Relaxed structures: P63/mmc TlInS2(0001) on Fd-3m Si(110)

10 cells of TlInS2(0001) on 6 of Si(110), with [01-10] along [1-1-2]; the film is strained by −0.1% and −2.1% in the plane and +0.8% along its normal. The learned potential PET-MAD placed the film on the substrate, for up to three pairs of terminations. DFT then relaxed up to 6 Å on each side of the interface, with the rest of the substrate held and the rest of the film rigid, and the same atoms of each slab alone.

The interface (12 H, 30 In, 60 S, 144 Si and 30 Tl atoms), relaxed in r2SCAN+rVV10:
276
Lattice="3.8403 5.431 0 -15.3612 10.862 0 0 0 60.48" pbc="T T F"
H 0.008 2.223 7.348
H -5.749 4.58 7.347
H -1.909 4.58 7.347
H 1.932 4.58 7.347
H -7.672 7.654 7.348
H -3.832 7.654 7.348
H 0.008 7.654 7.348
H -13.43 10.011 7.347
H -9.589 10.011 7.347
H -5.749 10.011 7.347
H -11.513 13.085 7.348
H -7.672 13.085 7.348
Si 0.008 1.355 8.564
Si -5.753 5.451 8.563
Si -1.913 5.451 8.563
Si 1.927 5.451 8.563
Si -7.672 6.786 8.564
Si -3.832 6.786 8.564
Si 0.008 6.786 8.564
Si -13.434 10.882 8.563
Si -9.593 10.882 8.563
Si -5.753 10.882 8.563
Si -11.513 12.217 8.564
Si -7.672 12.217 8.564
Si -3.834 2.723 10.464
Si 0.006 2.723 10.464
Si -5.754 4.077 10.462
Si -1.914 4.077 10.462
Si 1.927 4.077 10.462
Si -11.515 8.154 10.464
Si -7.675 8.154 10.464
Si -3.834 8.154 10.464
Si -13.434 9.508 10.462
Si -9.594 9.508 10.462
Si -5.754 9.508 10.462
Si -11.515 13.585 10.464
Si 0.004 1.359 12.376
Si -5.758 5.435 12.377
Si -1.918 5.435 12.377
Si 1.922 5.435 12.377
Si -7.677 6.79 12.376
Si -3.836 6.79 12.376
Si 0.004 6.79 12.376
Si -13.439 10.866 12.377
Si -9.598 10.866 12.377
Si -5.758 10.866 12.377
Si -11.517 12.221 12.376
Si -7.677 12.221 12.376
Si -3.84 2.716 14.291
Si 0 2.716 14.291
Si -5.76 4.073 14.291
Si -1.92 4.073 14.291
Si 1.92 4.073 14.291
Si -11.521 8.147 14.291
Si -7.681 8.146 14.291
Si -3.84 8.146 14.291
Si -13.441 9.504 14.291
Si -9.601 9.504 14.291
Si -5.76 9.504 14.291
Si -11.521 13.578 14.291
Si 0 1.358 16.211
Si -5.76 5.431 16.211
Si -1.92 5.431 16.211
Si 1.92 5.431 16.211
Si -7.681 6.789 16.211
Si -3.84 6.789 16.211
Si 0 6.789 16.211
Si -13.441 10.862 16.211
Si -9.601 10.862 16.211
Si -5.76 10.862 16.211
Si -11.521 12.22 16.211
Si -7.681 12.22 16.211
Si -3.84 2.715 18.131
Si 0 2.716 18.131
Si -5.76 4.073 18.131
Si -1.92 4.073 18.131
Si 1.92 4.073 18.131
Si -11.521 8.146 18.131
Si -7.681 8.146 18.131
Si -3.84 8.146 18.131
Si -13.441 9.504 18.131
Si -9.601 9.504 18.131
Si -5.76 9.504 18.131
Si -11.521 13.578 18.131
Si 0 1.358 20.051
Si -5.76 5.431 20.051
Si -1.92 5.431 20.051
Si 1.92 5.431 20.051
Si -7.681 6.789 20.051
Si -3.84 6.789 20.051
Si 0 6.789 20.051
Si -13.441 10.862 20.051
Si -9.601 10.862 20.051
Si -5.76 10.862 20.051
Si -11.521 12.22 20.051
Si -7.681 12.22 20.051
Si -3.84 2.715 21.971
Si 0 2.716 21.971
Si -5.76 4.073 21.971
Si -1.92 4.073 21.971
Si 1.92 4.073 21.971
Si -11.521 8.146 21.971
Si -7.681 8.146 21.971
Si -3.84 8.146 21.971
Si -13.441 9.504 21.971
Si -9.601 9.504 21.971
Si -5.76 9.504 21.971
Si -11.521 13.578 21.971
Si 0 1.358 23.891
Si -5.76 5.431 23.891
Si -1.92 5.431 23.891
Si 1.92 5.431 23.891
Si -7.681 6.789 23.891
Si -3.84 6.789 23.891
Si 0 6.789 23.891
Si -13.441 10.862 23.891
Si -9.601 10.862 23.891
Si -5.76 10.862 23.891
Si -11.521 12.22 23.891
Si -7.681 12.22 23.891
Si -3.819 2.728 25.8
Si 0.002 2.705 25.834
Si -1.903 4.09 25.808
Si 1.928 4.055 25.808
Si -7.703 8.128 25.811
Si -11.536 8.163 25.81
Si -3.862 8.166 25.794
Si -13.456 9.529 25.85
Si -9.609 9.513 25.835
Si -5.79 9.493 25.803
Si -1.91 9.479 25.791
Si -11.511 13.556 25.849
Si -5.732 5.381 27.713
Si 1.898 5.408 27.726
Si -1.922 5.542 27.667
Si -7.69 6.675 27.673
Si -3.884 6.825 27.713
Si 0.024 6.852 27.742
Si -7.668 12.242 27.731
Si -0.034 1.397 27.808
Si -9.579 10.825 27.809
Si -5.795 10.795 27.752
Si -13.466 10.866 27.818
Si -11.507 12.22 27.818
Si -1.987 4.216 29.57
Si -7.623 7.996 29.582
Si -1.919 9.43 29.634
Si -3.772 2.727 29.739
Si 1.862 4.059 29.678
Si -11.488 8.167 29.681
Si -3.862 8.173 29.654
Si -5.836 9.48 29.748
Si -0.137 2.79 29.767
Si -9.479 9.416 29.76
Si -13.412 9.502 29.787
Si -11.556 13.616 29.767
Tl 1.926 6.449 31.016
Tl -7.712 11.201 31.012
Tl -6.858 5.936 31.246
Tl -2.738 6.22 31.284
Tl -12.487 11.581 31.328
S -4.788 6.126 33.16
S -1.408 7.661 33.183
S -4.386 10.037 33.243
S -1.763 3.899 33.294
S -7.875 8.309 33.332
S -10.985 10.506 33.31
S -14.01 12.618 33.309
S -10.563 14.287 33.327
S 1.705 5.607 33.443
S -7.506 12.091 33.435
In -3.505 7.988 34.64
In -3.885 4.141 34.691
In -0.545 5.731 34.731
In -12.691 14.389 34.726
In -0.884 1.978 34.824
In -7.06 6.35 34.824
In -10.015 8.507 34.763
In -6.635 10.087 34.76
In -13.168 10.615 34.793
In -9.747 12.322 34.754
S -6.054 4.331 36.113
S -5.641 8.13 36.144
S 0.449 3.764 36.18
S -2.699 5.976 36.17
S 0.726 7.582 36.216
S -12.204 8.638 36.227
S -8.818 10.299 36.235
S -5.355 11.903 36.268
S -11.876 12.442 36.281
S -11.501 16.267 36.259
Tl -1.766 3.941 38.488
Tl 1.69 5.57 38.488
Tl -4.839 6.113 38.488
Tl -1.382 7.742 38.488
Tl -7.911 8.285 38.488
Tl -4.455 9.915 38.488
Tl -10.983 10.458 38.488
Tl -7.527 12.087 38.488
Tl -14.055 12.63 38.488
Tl -10.599 14.259 38.488
S 0.421 3.772 40.78
S -2.651 5.944 40.78
S 0.805 7.574 40.78
S -5.723 8.117 40.78
S -2.267 9.746 40.78
S -8.795 10.289 40.78
S -5.339 11.918 40.78
S -11.868 12.461 40.78
S -8.411 14.091 40.78
S -11.483 16.263 40.78
In -0.86 1.96 42.237
In -3.933 4.132 42.237
In -0.476 5.761 42.237
In -7.005 6.304 42.237
In -3.548 7.934 42.237
In -10.077 8.477 42.237
In -6.621 10.106 42.237
In -13.149 10.649 42.237
In -9.693 12.278 42.237
In -12.765 14.451 42.237
S -1.757 3.948 43.695
S 1.699 5.577 43.695
S -4.829 6.12 43.695
S -1.373 7.75 43.695
S -7.901 8.293 43.695
S -4.445 9.922 43.695
S -10.974 10.465 43.695
S -7.517 12.095 43.695
S -14.046 12.638 43.695
S -10.59 14.267 43.695
Tl -3.025 2.154 45.985
Tl 0.431 3.783 45.985
Tl -6.097 4.326 45.985
Tl -2.641 5.955 45.985
Tl -9.17 6.498 45.985
Tl -5.713 8.128 45.985
Tl -12.242 8.671 45.985
Tl -8.786 10.3 45.985
Tl -15.314 10.843 45.985
Tl -11.858 12.472 45.985
S -1.745 3.965 48.275
S 1.686 5.557 48.271
S -4.817 6.137 48.275
S -1.386 7.73 48.271
S -7.89 8.309 48.275
S -4.459 9.902 48.271
S -10.962 10.482 48.275
S -7.531 12.075 48.271
S -14.034 12.654 48.275
S -10.603 14.247 48.271
In -0.874 1.938 49.726
In -3.946 4.111 49.726
In -0.466 5.772 49.731
In -7.018 6.283 49.726
In -3.538 7.945 49.731
In -10.09 8.455 49.726
In -6.61 10.117 49.731
In -13.162 10.628 49.726
In -9.683 12.29 49.731
In -12.755 14.462 49.731
S -3.033 2.15 51.166
S 0.405 3.752 51.202
S -6.105 4.322 51.166
S -2.667 5.924 51.202
S -9.177 6.494 51.166
S -5.74 8.097 51.202
S -12.25 8.667 51.166
S -8.812 10.269 51.202
S -15.322 10.839 51.166
S -11.884 12.441 51.202
Tl -1.789 3.902 53.139
Tl -4.861 6.074 53.139
Tl -7.933 8.247 53.139
Tl -11.006 10.419 53.139
Tl -14.078 12.591 53.139

The strained slab of P63/mmc TlInS2(0001) alone (30 In, 60 S and 30 Tl atoms), relaxed in r2SCAN+rVV10:
120
Lattice="3.8403 5.431 0 -15.3612 10.862 0 0 0 35.84" pbc="T T F"
Tl -0.913 1.883 7.043
Tl -7.067 6.233 7.043
Tl -2.639 5.965 7.073
Tl -8.704 10.293 7.079
Tl -11.899 12.55 7.08
S -10.957 10.496 8.948
S -1.753 3.943 8.982
S 1.727 5.622 9.04
S -4.844 6.128 8.982
S -1.383 7.746 8.979
S -7.898 8.288 8.994
S -4.421 9.969 9.04
S -7.52 12.091 8.991
S -14.061 12.646 8.993
S -10.6 14.27 8.992
In -3.939 4.13 10.426
In -0.473 5.789 10.42
In -3.531 7.95 10.42
In -10.08 8.473 10.436
In -6.618 10.139 10.432
In -13.158 10.651 10.435
In -9.685 12.298 10.433
In -12.741 14.469 10.431
In -0.883 1.941 10.584
In -7.021 6.281 10.584
S 0.424 3.788 11.89
S -2.663 5.935 11.883
S 0.77 7.596 11.945
S -5.717 8.129 11.891
S -12.242 8.681 11.885
S -2.241 9.725 11.945
S -8.807 10.278 11.895
S -11.881 12.452 11.896
S -5.367 11.94 11.956
S -11.46 16.249 11.955
Tl -1.767 3.945 14.204
Tl 1.69 5.574 14.204
Tl -4.839 6.117 14.204
Tl -1.382 7.747 14.204
Tl -7.911 8.29 14.204
Tl -4.455 9.919 14.204
Tl -10.983 10.462 14.204
Tl -7.527 12.091 14.204
Tl -14.055 12.634 14.204
Tl -10.599 14.264 14.204
S -3.035 2.147 16.496
S 0.421 3.776 16.496
S -6.107 4.319 16.496
S -2.651 5.949 16.496
S -9.179 6.492 16.496
S -5.723 8.121 16.496
S -12.252 8.664 16.496
S -8.795 10.293 16.496
S -15.324 10.836 16.496
S -11.868 12.466 16.496
In -0.86 1.964 17.953
In -3.933 4.136 17.953
In -0.476 5.766 17.953
In -7.005 6.309 17.953
In -3.549 7.938 17.953
In -10.077 8.481 17.953
In -6.621 10.11 17.953
In -13.149 10.653 17.953
In -9.693 12.283 17.953
In -12.765 14.455 17.953
S -1.757 3.952 19.411
S 1.699 5.582 19.411
S -4.829 6.125 19.411
S -1.373 7.754 19.411
S -7.902 8.297 19.411
S -4.445 9.927 19.411
S -10.974 10.47 19.411
S -7.518 12.099 19.411
S -14.046 12.642 19.411
S -10.59 14.271 19.411
Tl -3.025 2.158 21.702
Tl 0.431 3.787 21.702
Tl -6.097 4.33 21.702
Tl -2.641 5.96 21.702
Tl -9.17 6.503 21.702
Tl -5.713 8.132 21.702
Tl -12.242 8.675 21.702
Tl -8.786 10.304 21.702
Tl -15.314 10.848 21.702
Tl -11.858 12.477 21.702
S -1.745 3.969 23.991
S 1.686 5.562 23.988
S -4.817 6.141 23.991
S -1.386 7.734 23.988
S -7.89 8.314 23.991
S -4.459 9.907 23.988
S -10.962 10.486 23.991
S -7.531 12.079 23.988
S -14.034 12.659 23.991
S -10.603 14.251 23.988
In -0.874 1.942 25.442
In -3.946 4.115 25.442
In -0.466 5.777 25.447
In -7.018 6.287 25.442
In -3.538 7.949 25.447
In -10.09 8.46 25.442
In -6.61 10.122 25.447
In -13.162 10.632 25.442
In -9.683 12.294 25.447
In -12.755 14.466 25.447
S -3.033 2.154 26.882
S 0.405 3.756 26.918
S -6.105 4.326 26.882
S -2.667 5.929 26.918
S -9.177 6.499 26.882
S -5.74 8.101 26.918
S -12.25 8.671 26.882
S -8.812 10.273 26.918
S -15.322 10.844 26.882
S -11.884 12.446 26.918
Tl -1.789 3.906 28.855
Tl -4.861 6.079 28.855
Tl -7.933 8.251 28.855
Tl -11.006 10.424 28.855
Tl -14.078 12.596 28.855
